Relaxed structures from a DFT study of interstitial N at the coincidence interface of Al3Sc(111) with Ti-terminated TiN(111)

They can include metastable forms and reference structures, such as a clean host or a free molecule. Learned potentials proposed many of the starting structures, and made any amorphous part.

A periodic cell (Al54N37Sc18Ti48), relaxed in r2SCAN with the first 36 atoms held:
157
Lattice="8.6688 5.0049 0 -8.6688 5.0049 0 0 0 23.9776" pbc="T T T"
N -1.446 0.846 19.349
N 1.444 0.838 19.344
N -2.883 3.336 19.349
N -0.008 3.336 19.349
N 2.896 3.336 19.349
N 5.771 3.336 19.349
N -1.446 5.843 19.344
N 4.334 5.843 19.344
N -4.335 5.851 19.349
N 1.444 5.851 19.349
N 0.007 8.341 19.349
N 2.882 8.341 19.349
Ti 0.006 0.008 20.512
Ti 1.444 2.498 20.512
Ti -5.787 5.013 20.512
Ti -2.884 5.012 20.512
Ti -0.008 5.012 20.512
Ti 2.896 5.012 20.512
Ti 5.772 5.012 20.512
Ti -1.446 7.503 20.512
Ti 4.334 7.503 20.512
Ti -1.446 2.506 20.576
Ti 4.334 2.506 20.576
Ti 1.444 7.511 20.576
Al 0.046 1.645 22.808
Al 2.842 1.645 22.808
Al -7.225 4.228 22.808
Al -1.446 4.228 22.808
Al 4.334 4.228 22.808
Al -2.844 6.65 22.808
Al -0.047 6.65 22.808
Al 5.732 6.65 22.808
Al 2.936 6.65 22.808
Sc -4.335 4.174 23
Sc 1.444 4.174 23
Sc 7.223 4.174 23
Al 0.025 0.017 1.292
Sc -1.44 2.509 1.28
Al 1.45 2.485 1.293
Sc 4.34 2.51 1.278
Al -5.79 5.022 1.297
Al -2.867 5.026 1.293
Al -0.014 5.024 1.293
Al 2.91 5.022 1.292
Al 5.768 5.023 1.294
Al -1.44 7.493 1.295
Sc 1.451 7.513 1.278
Al 4.34 7.492 1.293
Sc -7.21 5.842 3.643
Sc 4.34 5.848 3.642
Sc -1.44 5.859 3.642
Al -1.434 0.847 3.664
Al -5.773 3.343 3.668
Al 0.005 3.346 3.659
Al 2.903 3.342 3.664
Al 5.783 3.348 3.668
Al -2.878 3.351 3.663
Al -4.325 5.858 3.666
Al 1.451 5.856 3.664
Al 0.014 8.349 3.666
Al -2.872 1.685 5.986
Al 0.029 1.679 5.995
Al 2.912 1.686 6.023
Al -7.202 4.169 6.027
Al -1.427 4.204 5.994
Sc 1.451 4.182 6.035
Al 4.334 4.199 6.027
Al -2.888 6.704 6.027
Al 0.022 6.695 6.022
Al 2.908 6.671 6.027
Sc -4.317 4.18 6.056
Sc 7.236 4.194 6.056
Sc -1.372 2.555 8.344
Al 1.48 2.539 8.393
Sc 4.347 2.529 8.423
Al -4.321 2.556 8.415
Al -5.745 5.019 8.423
Al -2.903 5.028 8.391
Al 0.04 5.032 8.392
Al 2.852 4.991 8.378
Al 5.82 5 8.413
Al -1.423 7.544 8.423
Sc 1.467 7.519 8.421
Al 0.007 9.998 8.391
N 5.746 6.659 9.484
Sc 1.405 0.836 10.675
Sc -1.47 5.814 10.674
Sc 4.265 5.806 10.698
Al -2.929 3.289 10.865
Al 2.814 3.336 10.878
Al -5.74 3.379 10.885
Al 0.026 3.359 10.881
Al -4.349 5.772 10.864
Al 1.4 5.785 10.879
Al 7.158 5.84 10.865
Al -2.841 8.364 10.883
Al -0.071 8.374 10.863
Ti -1.438 2.512 13.112
Ti 4.33 2.508 13.103
Ti 1.443 7.51 13.103
Ti -4.341 2.508 13.163
Ti 1.443 2.509 13.174
Ti -5.776 5.006 13.174
Ti -2.901 5.013 13.18
Ti -0.001 5.008 13.173
Ti 2.871 4.999 13.181
Ti 5.777 5.004 13.163
Ti -1.446 7.518 13.173
Ti -0.003 10.005 13.179
N -2.885 1.676 14.328
N -0.008 1.673 14.334
N 2.894 1.676 14.336
N -4.339 4.172 14.336
N -1.449 4.169 14.333
N 1.438 4.172 14.341
N 4.331 4.166 14.334
N 7.218 4.173 14.336
N -2.9 6.682 14.333
N 0.004 6.682 14.336
N 2.879 6.681 14.335
N 1.442 9.171 14.332
Ti 1.442 0.836 15.563
Ti -5.781 3.34 15.563
Ti -2.896 3.341 15.562
Ti -0.003 3.339 15.566
Ti 2.884 3.34 15.566
Ti 5.777 3.34 15.564
Ti -4.335 5.842 15.565
Ti -1.448 5.842 15.563
Ti 1.442 5.839 15.565
Ti 4.334 5.843 15.56
Ti 7.221 5.838 15.561
Ti -0.002 8.346 15.566
N -0.002 0.003 16.843
N -4.336 2.506 16.841
N -1.448 2.505 16.841
N 1.443 2.506 16.843
N 4.332 2.506 16.843
N -5.781 5.008 16.842
N -2.892 5.008 16.843
N -0.002 5.008 16.843
N 2.887 5.008 16.841
N 5.777 5.009 16.841
N -1.447 7.512 16.842
N 1.443 7.511 16.843
Ti -2.893 1.671 18.118
Ti 0.001 1.671 18.117
Ti 2.886 1.671 18.118
Ti -7.226 4.177 18.119
Ti -4.336 4.174 18.12
Ti -1.447 4.177 18.118
Ti 1.443 4.175 18.122
Ti 4.333 4.177 18.118
Ti 7.222 4.175 18.12
Ti -2.889 6.676 18.119
Ti -0.004 6.676 18.118
Ti 2.89 6.676 18.117

A periodic cell (Al54N37Sc18Ti48), relaxed in r2SCAN with the first 36 atoms held:
157
Lattice="8.6688 5.0049 0 -8.6688 5.0049 0 0 0 23.9776" pbc="T T T"
N -1.446 0.846 19.349
N 1.444 0.838 19.344
N -2.883 3.336 19.349
N -0.008 3.336 19.349
N 2.896 3.336 19.349
N 5.771 3.336 19.349
N -1.446 5.843 19.344
N 4.334 5.843 19.344
N -4.335 5.851 19.349
N 1.444 5.851 19.349
N 0.007 8.341 19.349
N 2.882 8.341 19.349
Ti 0.006 0.008 20.512
Ti 1.444 2.498 20.512
Ti -5.787 5.013 20.512
Ti -2.884 5.012 20.512
Ti -0.008 5.012 20.512
Ti 2.896 5.012 20.512
Ti 5.772 5.012 20.512
Ti -1.446 7.503 20.512
Ti 4.334 7.503 20.512
Ti -1.446 2.506 20.576
Ti 4.334 2.506 20.576
Ti 1.444 7.511 20.576
Al 0.046 1.645 22.808
Al 2.842 1.645 22.808
Al -7.225 4.228 22.808
Al -1.446 4.228 22.808
Al 4.334 4.228 22.808
Al -2.844 6.65 22.808
Al -0.047 6.65 22.808
Al 5.732 6.65 22.808
Al 2.936 6.65 22.808
Sc -4.335 4.174 23
Sc 1.444 4.174 23
Sc 7.223 4.174 23
Al 0.018 0.015 1.28
Sc -1.444 2.506 1.266
Al 1.444 2.482 1.28
Sc 4.334 2.505 1.266
Al -5.798 5.02 1.281
Al -2.869 5.021 1.283
Al -0.02 5.021 1.284
Al 2.909 5.022 1.283
Al 5.759 5.02 1.284
Al -1.446 7.485 1.283
Sc 1.445 7.511 1.266
Al 4.335 7.486 1.283
Al -1.447 0.844 3.638
Sc 1.444 0.838 3.617
Al -2.881 3.335 3.641
Al -0.006 3.339 3.639
Al 2.893 3.339 3.638
Al 5.768 3.336 3.641
Al -4.336 5.849 3.638
Sc -1.446 5.843 3.632
Sc 4.334 5.844 3.632
Al 1.444 5.856 3.641
Al 0.003 8.343 3.639
Al 2.884 8.344 3.639
Al -2.88 1.672 5.999
Al -0.007 1.677 5.978
Al 2.893 1.677 5.978
Sc -4.319 4.168 5.99
Al -1.44 4.168 5.999
Sc 1.443 4.197 5.991
Al 4.326 4.168 6
Sc 7.204 4.167 5.991
Al -2.902 6.677 5.999
Al 0.002 6.689 5.999
Al 2.884 6.69 5.999
Al 1.443 9.175 5.978
Al 1.442 2.585 8.27
Al -5.719 4.975 8.269
Al 8.602 4.974 8.27
Al -4.327 2.525 8.363
Sc -1.439 2.505 8.388
Sc 4.323 2.505 8.388
Al -2.898 4.996 8.362
Al 0.013 5.013 8.362
Al 2.871 5.012 8.363
Al 5.783 4.997 8.361
Al -1.457 7.53 8.364
Sc 1.442 7.524 8.389
Sc 1.442 0.842 10.372
Sc -1.447 5.846 10.643
Sc 4.332 5.846 10.643
Al -5.725 3.338 10.835
Al -2.935 3.368 10.848
Al 0.021 3.393 10.836
Al 2.864 3.394 10.835
Al 5.82 3.369 10.849
Al -4.305 5.801 10.834
Al 1.442 5.795 10.848
Al 7.19 5.802 10.834
Al -0.059 8.343 10.834
N 1.444 0.838 12.243
Ti -1.48 2.527 13.128
Ti 4.366 2.528 13.127
Ti 1.443 7.474 13.128
Ti 0.013 0.013 13.168
Ti -4.34 2.521 13.161
Ti 1.444 2.491 13.167
Ti -5.795 5.019 13.169
Ti -2.903 5.008 13.16
Ti 0.008 5 13.16
Ti 2.879 5 13.16
Ti 5.791 5.008 13.16
Ti -1.442 7.526 13.16
N -2.888 1.672 14.332
N -4.322 4.168 14.344
N -1.443 4.173 14.333
N 1.444 4.191 14.344
N 4.33 4.174 14.332
N 7.209 4.168 14.344
N -2.895 6.677 14.333
N -0.001 6.682 14.333
N 2.888 6.682 14.332
N -0.024 1.686 14.362
N 2.911 1.686 14.361
N 1.444 9.154 14.361
Ti 1.444 0.838 15.59
Ti -5.766 3.337 15.572
Ti -2.883 3.336 15.572
Ti 5.771 3.336 15.571
Ti 0.003 3.355 15.572
Ti 2.885 3.354 15.572
Ti -4.325 5.833 15.572
Ti -1.446 5.843 15.554
Ti 4.333 5.843 15.553
Ti 7.213 5.833 15.572
Ti 1.444 5.853 15.571
Ti -0.015 8.342 15.573
N -0.004 0.003 16.847
N -4.333 2.504 16.846
N -1.443 2.505 16.846
N 1.444 2.51 16.847
N 4.33 2.505 16.846
N -5.777 5.007 16.847
N -2.887 5.008 16.845
N -0.002 5.012 16.845
N 2.889 5.012 16.845
N 5.775 5.008 16.846
N -1.448 7.51 16.845
N 1.444 7.515 16.846
Ti -2.894 1.672 18.117
Ti -0.001 1.673 18.119
Ti 2.888 1.673 18.12
Ti -7.225 4.175 18.12
Ti -4.337 4.176 18.124
Ti -1.448 4.178 18.117
Ti 1.443 4.174 18.124
Ti 4.335 4.178 18.117
Ti 7.224 4.176 18.125
Ti -2.887 6.677 18.116
Ti -0.003 6.675 18.117
Ti 2.891 6.675 18.117

A periodic cell (Al54N37Sc18Ti48), relaxed in r2SCAN with the first 36 atoms held:
157
Lattice="8.6688 5.0049 0 -8.6688 5.0049 0 0 0 23.9776" pbc="T T T"
N -1.446 0.846 19.349
N 1.444 0.838 19.344
N -2.883 3.336 19.349
N -0.008 3.336 19.349
N 2.896 3.336 19.349
N 5.771 3.336 19.349
N -1.446 5.843 19.344
N 4.334 5.843 19.344
N -4.335 5.851 19.349
N 1.444 5.851 19.349
N 0.007 8.341 19.349
N 2.882 8.341 19.349
Ti 0.006 0.008 20.512
Ti 1.444 2.498 20.512
Ti -5.787 5.013 20.512
Ti -2.884 5.012 20.512
Ti -0.008 5.012 20.512
Ti 2.896 5.012 20.512
Ti 5.772 5.012 20.512
Ti -1.446 7.503 20.512
Ti 4.334 7.503 20.512
Ti -1.446 2.506 20.576
Ti 4.334 2.506 20.576
Ti 1.444 7.511 20.576
Al 0.046 1.645 22.808
Al 2.842 1.645 22.808
Al -7.225 4.228 22.808
Al -1.446 4.228 22.808
Al 4.334 4.228 22.808
Al -2.844 6.65 22.808
Al -0.047 6.65 22.808
Al 5.732 6.65 22.808
Al 2.936 6.65 22.808
Sc -4.335 4.174 23
Sc 1.444 4.174 23
Sc 7.223 4.174 23
Al 0.019 0.016 1.294
Sc -1.444 2.506 1.28
Al 1.444 2.484 1.294
Sc 4.334 2.506 1.28
Al -5.798 5.02 1.295
Al -2.871 5.021 1.294
Al -0.017 5.019 1.296
Al 2.906 5.019 1.295
Al 5.76 5.019 1.295
Al -1.445 7.487 1.294
Sc 1.445 7.51 1.279
Al 4.334 7.487 1.294
Sc 1.444 0.841 3.646
Sc -1.444 5.842 3.646
Sc 4.331 5.842 3.646
Al -1.447 0.845 3.663
Al -5.785 3.339 3.664
Al -2.887 3.338 3.663
Al -0.006 3.339 3.668
Al 2.893 3.338 3.667
Al 5.773 3.337 3.664
Al -4.335 5.849 3.663
Al 1.444 5.848 3.667
Al 0.003 8.344 3.663
Al -2.887 1.677 6.014
Al -0.009 1.676 6.021
Al 2.896 1.675 6.02
Al -7.226 4.171 6.014
Sc -4.337 4.177 6.04
Al -1.448 4.169 6.02
Sc 1.443 4.176 6.049
Al 4.334 4.169 6.021
Sc 7.222 4.177 6.04
Al -2.897 6.681 6.013
Al 0.003 6.684 6.02
Al 2.883 6.684 6.021
Al -4.335 2.532 8.382
Sc -1.452 2.506 8.405
Al 1.442 2.517 8.394
Sc 4.336 2.505 8.404
Al -5.764 4.999 8.382
Al -2.912 5 8.382
Al 0.003 5.007 8.392
Al 2.882 5.006 8.393
Al 5.796 5 8.382
Al 8.648 4.998 8.383
Al -1.449 7.537 8.382
Sc 1.442 7.519 8.405
Sc -7.227 5.792 10.65
Sc -1.492 5.871 10.649
Sc 4.378 5.872 10.649
Al -0.012 3.335 10.809
Al 2.898 3.334 10.807
Al 1.443 5.857 10.807
Al -5.726 3.369 10.861
Al -2.941 3.378 10.859
Al 5.826 3.377 10.86
Al -4.342 5.785 10.859
Al 7.226 5.785 10.858
Al -0.057 8.373 10.859
N 1.445 4.177 11.803
Ti -1.452 2.504 13.107
Ti 4.338 2.504 13.109
Ti 1.443 2.554 13.143
Ti 0.038 4.988 13.145
Ti 2.848 4.988 13.143
Ti 1.443 7.52 13.108
Ti -0.008 0.017 13.169
Ti -5.774 5.022 13.17
Ti -2.884 4.998 13.169
Ti 5.771 4.998 13.169
Ti -1.432 7.512 13.169
Ti 4.32 7.513 13.17
N -2.891 1.673 14.322
N -0.01 1.682 14.335
N 2.897 1.682 14.335
N -7.226 4.175 14.322
N -4.335 4.175 14.326
N -1.442 4.163 14.334
N 4.329 4.163 14.335
N 7.223 4.175 14.325
N -2.891 6.678 14.323
N 0.011 6.681 14.335
N 2.876 6.681 14.336
N 1.443 4.176 14.42
Ti 1.444 0.849 15.555
Ti -2.902 3.334 15.561
Ti -0.016 3.331 15.578
Ti 2.904 3.332 15.579
Ti -5.779 3.353 15.561
Ti -4.324 5.836 15.56
Ti -1.437 5.838 15.555
Ti 4.325 5.837 15.555
Ti 7.213 5.836 15.56
Ti 1.444 5.861 15.578
Ti -2.879 8.339 15.561
Ti -0.002 8.358 15.561
N -0.001 0.007 16.837
N -4.338 2.506 16.837
N -1.449 2.504 16.842
N 1.443 2.506 16.842
N 4.337 2.505 16.842
N -5.78 5.012 16.837
N -2.888 5.007 16.837
N -0.002 5.01 16.842
N 2.889 5.01 16.842
N 5.776 5.008 16.837
N -1.443 7.51 16.837
N 1.444 7.516 16.842
Ti -2.89 1.673 18.117
Ti 0.002 1.669 18.118
Ti 2.886 1.669 18.118
Ti -7.225 4.174 18.117
Ti -4.335 4.175 18.12
Ti -1.448 4.18 18.118
Ti 1.444 4.176 18.119
Ti 4.334 4.18 18.119
Ti 7.223 4.175 18.12
Ti -2.891 6.678 18.116
Ti -0.006 6.677 18.119
Ti 2.893 6.677 18.117

A periodic cell (Al54N37Sc18Ti48), relaxed in r2SCAN with the first 36 atoms held:
157
Lattice="8.6688 5.0049 0 -8.6688 5.0049 0 0 0 23.9776" pbc="T T T"
N -1.446 0.846 19.349
N 1.444 0.838 19.344
N -2.883 3.336 19.349
N -0.008 3.336 19.349
N 2.896 3.336 19.349
N 5.771 3.336 19.349
N -1.446 5.843 19.344
N 4.334 5.843 19.344
N -4.335 5.851 19.349
N 1.444 5.851 19.349
N 0.007 8.341 19.349
N 2.882 8.341 19.349
Ti 0.006 0.008 20.512
Ti 1.444 2.498 20.512
Ti -5.787 5.013 20.512
Ti -2.884 5.012 20.512
Ti -0.008 5.012 20.512
Ti 2.896 5.012 20.512
Ti 5.772 5.012 20.512
Ti -1.446 7.503 20.512
Ti 4.334 7.503 20.512
Ti -1.446 2.506 20.576
Ti 4.334 2.506 20.576
Ti 1.444 7.511 20.576
Al 0.046 1.645 22.808
Al 2.842 1.645 22.808
Al -7.225 4.228 22.808
Al -1.446 4.228 22.808
Al 4.334 4.228 22.808
Al -2.844 6.65 22.808
Al -0.047 6.65 22.808
Al 5.732 6.65 22.808
Al 2.936 6.65 22.808
Sc -4.335 4.174 23
Sc 1.444 4.174 23
Sc 7.223 4.174 23
Al 0.018 0.016 1.296
Sc -1.444 2.506 1.289
Al 1.444 2.482 1.295
Sc 4.335 2.506 1.28
Al -5.796 5.019 1.295
Al -2.871 5.02 1.295
Al -0.018 5.019 1.296
Al 2.907 5.02 1.294
Al 5.761 5.02 1.296
Al -1.446 7.488 1.294
Sc 1.445 7.51 1.28
Al 4.335 7.487 1.295
Sc 1.446 0.837 3.645
Sc -1.446 5.845 3.644
Sc 4.332 5.843 3.644
Al -1.445 0.848 3.674
Al -2.883 3.337 3.674
Al -0.009 3.337 3.675
Al 2.892 3.338 3.665
Al 5.774 3.341 3.666
Al -4.333 5.848 3.665
Al 1.441 5.848 3.666
Al 0.003 8.346 3.665
Al 2.885 8.343 3.667
Al -2.882 1.68 6.035
Al -0.011 1.679 6.035
Al 2.887 1.673 6.022
Al -7.225 4.178 6.023
Sc -4.341 4.179 6.041
Al -1.447 4.167 6.035
Sc 1.448 4.179 6.041
Al 4.332 4.179 6.022
Sc 7.222 4.173 6.041
Al -2.89 6.678 6.022
Al -0.003 6.678 6.022
Al 2.889 6.679 6.024
Al -4.351 2.53 8.402
Al 1.457 2.529 8.401
Sc 4.331 2.51 8.4
Al -5.762 4.999 8.385
Al -2.915 5.013 8.401
Al 0.019 5.014 8.4
Al 2.867 4.999 8.386
Al 5.784 4.991 8.399
Al -1.447 7.541 8.387
Sc 1.442 7.515 8.401
Al -0.01 9.995 8.4
Sc -1.448 2.51 8.573
N -1.446 2.51 10.694
Sc -7.188 5.824 10.677
Sc 4.295 5.823 10.677
Sc -1.447 5.889 10.677
Al -5.76 3.359 10.865
Al -3.057 3.438 10.919
Al 0.164 3.439 10.919
Al 2.867 3.358 10.864
Al 5.801 3.354 10.866
Al 7.221 5.655 10.919
Al -4.339 5.819 10.865
Al 1.445 5.82 10.865
Al -0.026 8.358 10.865
Ti -1.446 2.507 13.014
Ti 4.333 2.508 13.103
Ti 1.443 7.513 13.103
Ti 1.456 2.507 13.184
Ti -5.761 4.999 13.166
Ti -2.897 5.021 13.183
Ti 0.005 5.021 13.183
Ti 2.869 4.999 13.166
Ti 5.772 4.999 13.183
Ti -1.445 7.534 13.166
Ti 4.321 7.512 13.184
Ti 0.005 10.004 13.183
N -2.877 1.681 14.32
N -0.014 1.681 14.321
N 2.899 1.673 14.339
N -4.331 4.173 14.342
N -1.446 4.16 14.32
N 1.439 4.173 14.342
N 4.328 4.166 14.339
N 7.223 4.181 14.341
N -2.897 6.687 14.34
N 0.005 6.687 14.339
N 2.877 6.678 14.34
N 1.449 9.171 14.339
Ti -1.445 0.843 15.554
Ti -5.779 3.343 15.567
Ti -2.887 3.338 15.555
Ti -0.004 3.338 15.554
Ti 2.888 3.343 15.568
Ti 5.782 3.341 15.567
Ti -7.22 5.84 15.562
Ti -4.337 5.841 15.567
Ti -1.446 5.848 15.562
Ti 1.446 5.841 15.567
Ti 4.329 5.84 15.561
Ti -0.004 8.345 15.568
N -0.001 0.005 16.84
N -4.334 2.507 16.84
N -1.446 2.507 16.84
N 1.442 2.507 16.84
N 4.334 2.507 16.845
N -5.779 5.008 16.843
N -2.89 5.008 16.84
N -0.002 5.008 16.84
N 2.888 5.008 16.843
N 5.779 5.01 16.84
N -1.446 7.513 16.843
N 1.444 7.512 16.845
Ti -2.891 1.672 18.116
Ti -0.001 1.673 18.116
Ti 2.886 1.67 18.118
Ti -7.224 4.178 18.118
Ti -4.335 4.175 18.121
Ti -1.446 4.176 18.117
Ti 1.443 4.175 18.12
Ti 4.332 4.178 18.118
Ti 7.223 4.176 18.121
Ti -2.887 6.677 18.117
Ti -0.004 6.677 18.118
Ti 2.891 6.675 18.117

A periodic cell (Al54N37Sc18Ti48), relaxed in r2SCAN with the first 36 atoms held:
157
Lattice="8.6688 5.0049 0 -8.6688 5.0049 0 0 0 23.9776" pbc="T T T"
N -1.446 0.846 19.349
N 1.444 0.838 19.344
N -2.883 3.336 19.349
N -0.008 3.336 19.349
N 2.896 3.336 19.349
N 5.771 3.336 19.349
N -1.446 5.843 19.344
N 4.334 5.843 19.344
N -4.335 5.851 19.349
N 1.444 5.851 19.349
N 0.007 8.341 19.349
N 2.882 8.341 19.349
Ti 0.006 0.008 20.512
Ti 1.444 2.498 20.512
Ti -5.787 5.013 20.512
Ti -2.884 5.012 20.512
Ti -0.008 5.012 20.512
Ti 2.896 5.012 20.512
Ti 5.772 5.012 20.512
Ti -1.446 7.503 20.512
Ti 4.334 7.503 20.512
Ti -1.446 2.506 20.576
Ti 4.334 2.506 20.576
Ti 1.444 7.511 20.576
Al 0.046 1.645 22.808
Al 2.842 1.645 22.808
Al -7.225 4.228 22.808
Al -1.446 4.228 22.808
Al 4.334 4.228 22.808
Al -2.844 6.65 22.808
Al -0.047 6.65 22.808
Al 5.732 6.65 22.808
Al 2.936 6.65 22.808
Sc -4.335 4.174 23
Sc 1.444 4.174 23
Sc 7.223 4.174 23
Al 0.017 0.014 1.293
Sc -1.444 2.505 1.275
Al 1.444 2.481 1.29
Sc 4.334 2.505 1.274
Al -5.799 5.02 1.291
Al -2.872 5.02 1.291
Al -0.019 5.019 1.291
Al 2.907 5.019 1.292
Al 5.761 5.019 1.292
Al -1.445 7.487 1.29
Sc 1.445 7.51 1.276
Al 4.333 7.486 1.29
Sc 1.443 0.837 3.64
Sc -1.445 5.842 3.64
Sc 4.333 5.844 3.64
Al -1.446 0.843 3.657
Al -5.785 3.339 3.658
Al -2.886 3.338 3.659
Al -0.005 3.338 3.657
Al 2.895 3.338 3.658
Al 5.774 3.338 3.654
Al 1.444 5.849 3.658
Al -4.335 5.85 3.657
Al 0.004 8.343 3.659
Al -2.889 1.675 6.014
Al -0.011 1.676 6.011
Al 2.891 1.675 6.006
Sc -4.338 4.177 6.032
Al -1.447 4.169 6.014
Sc 1.443 4.176 6.032
Al 4.334 4.171 6.001
Sc 7.221 4.176 6.029
Al -2.895 6.683 6.001
Al 0.002 6.68 6.014
Al 2.881 6.682 6.013
Al 1.441 9.172 6.011
Al -4.34 2.53 8.385
Sc -1.452 2.508 8.399
Al 1.442 2.542 8.39
Sc 4.347 2.517 8.364
Al -5.755 4.996 8.389
Al -2.892 5.006 8.355
Al 0.013 4.998 8.384
Al 2.884 5.013 8.355
Al 5.797 5.002 8.382
Al 8.643 4.997 8.369
Al -1.443 7.538 8.383
Sc 1.44 7.512 8.399
Sc 1.428 0.832 10.629
Sc -1.467 5.845 10.656
Sc 4.323 5.828 10.657
Al -5.742 3.333 10.844
Al 0.012 3.382 10.844
Al 2.874 3.363 10.805
Al 5.804 3.359 10.85
Al -4.324 5.824 10.805
Al -2.945 3.363 10.865
Al 1.434 5.79 10.866
Al 7.206 5.782 10.862
Al -0.065 8.366 10.863
N 2.929 1.697 11.829
Ti -1.44 2.502 13.099
Ti 4.313 2.496 13.142
Ti 1.441 7.522 13.1
Ti -4.343 2.527 13.162
Ti 1.481 2.49 13.15
Ti -2.895 5.003 13.17
Ti 0.012 4.993 13.161
Ti 2.881 5.01 13.17
Ti 5.774 5.001 13.17
Ti 8.655 5.003 13.175
Ti -5.778 5.053 13.15
Ti -1.455 7.514 13.169
N -2.887 1.679 14.319
N -0.003 1.672 14.331
N -7.227 4.174 14.33
N -4.338 4.18 14.342
N -1.444 4.161 14.318
N 1.447 4.171 14.342
N 4.328 4.173 14.346
N 7.218 4.172 14.328
N -2.895 6.674 14.347
N 0.006 6.678 14.319
N 2.877 6.686 14.318
N 2.898 1.678 14.429
Ti 1.431 0.83 15.579
Ti -5.78 3.344 15.555
Ti -2.882 3.337 15.561
Ti 0.002 3.338 15.555
Ti 5.781 3.341 15.57
Ti 2.884 3.36 15.586
Ti -4.321 5.829 15.586
Ti -1.436 5.835 15.555
Ti 7.215 5.836 15.558
Ti 1.446 5.851 15.559
Ti 4.332 5.854 15.556
Ti -0.011 8.341 15.56
N -0.005 0.002 16.841
N -4.336 2.511 16.839
N -1.444 2.504 16.839
N 1.441 2.506 16.844
N 4.336 2.508 16.848
N -5.782 5.006 16.844
N -2.886 5.005 16.844
N 0.003 5.006 16.839
N 2.888 5.014 16.844
N 5.777 5.009 16.841
N -1.446 7.51 16.841
N 1.444 7.513 16.839
Ti -2.893 1.671 18.116
Ti -0.001 1.673 18.119
Ti 2.887 1.671 18.12
Ti -7.224 4.174 18.12
Ti -4.337 4.173 18.122
Ti -1.449 4.178 18.116
Ti 1.442 4.176 18.122
Ti 4.335 4.179 18.12
Ti 7.226 4.177 18.121
Ti -2.886 6.678 18.119
Ti -0.003 6.676 18.116
Ti 2.89 6.673 18.115
